Crystal record: BeBi3PSe4 (P-43m)

This crystal was modelled from BeLa3PSe4 (P-43m; itself a randomly generated crystal) by replacing La by Bi.

Method
We optimised the atoms and lattice with plane-wave PBEsol in VASP, keeping the symmetry. We then ran the hybrid HSE06@PBE (GPAW) on the result. For comparison we relaxed it with the machine-learned potential SevenNet-l3i5 and rSCAN (GPAW).

Computing times, on virtual CPUs of a shared server
Method | k-points | One run
PBEsol (VASP) | 5×5×5 | not given
rSCAN (GPAW) | 5×5×5 | 2.7 min on 2 CPUs
LAK (VASP) | 5×5×5 | not given
HSE06@PBE (GPAW) | 3×3×3 | 86 s on 2 CPUs
HSE06 (VASP) | 3×3×3 | not given
SevenNet-l3i5 | n/a | under 1 s on 1 CPU
One run is the wall time to compute the 9-atom cell from scratch, at fixed geometry with those k-points, plus any analysis of its bands, orbitals and charges, which differs between methods.

A machine-learned potential finds that this structure, once disturbed, distorts and gains at least 104 meV per atom. The HSE06@PBE k-mesh misses a band edge, which was reached by a step of 0.43 eV along the PBEsol bands. Spin-orbit coupling is left out of the properties listed below, though the crystal holds Bi. The formation energy's elemental references include orthorhombic P.

Structure
The crystal is cubic (P-43m). Its primitive cell in extended XYZ format, in Å:
9
Lattice="6.2316 0 0 0 6.2316 0 0 0 6.2316" pbc="T T T"
Be 3.116 3.116 3.116
P 0 0 0
Se 1.895 1.895 1.895
Se 4.336 4.336 1.895
Se 4.336 1.895 4.336
Se 1.895 4.336 4.336
Bi 0 3.116 0
Bi 3.116 0 0
Bi 0 0 3.116

Be has 4 Se at 2.11 Å; Bi has 2 P at 3.12 and 4 Se at 2.95 Å.

Properties
Method | Band gap (eV) | Formation energy (eV/atom) | Volume per atom (Å³) | Harmonic-mean hole mass (m_e)
PBEsol | 0.29 | −0.095 | 26.89 | n/a
HSE06@PBE | 0.82 | n/a | n/a | n/a
SevenNet-l3i5 | n/a | −0.143 | 28.34 | n/a
rSCAN | 0.51 | −0.126 | 27.55 | 0.49

Stability
At 0 K, SevenNet-l3i5 finds it unstable, with imaginary vibration at the zone centre (down to 163i cm⁻¹).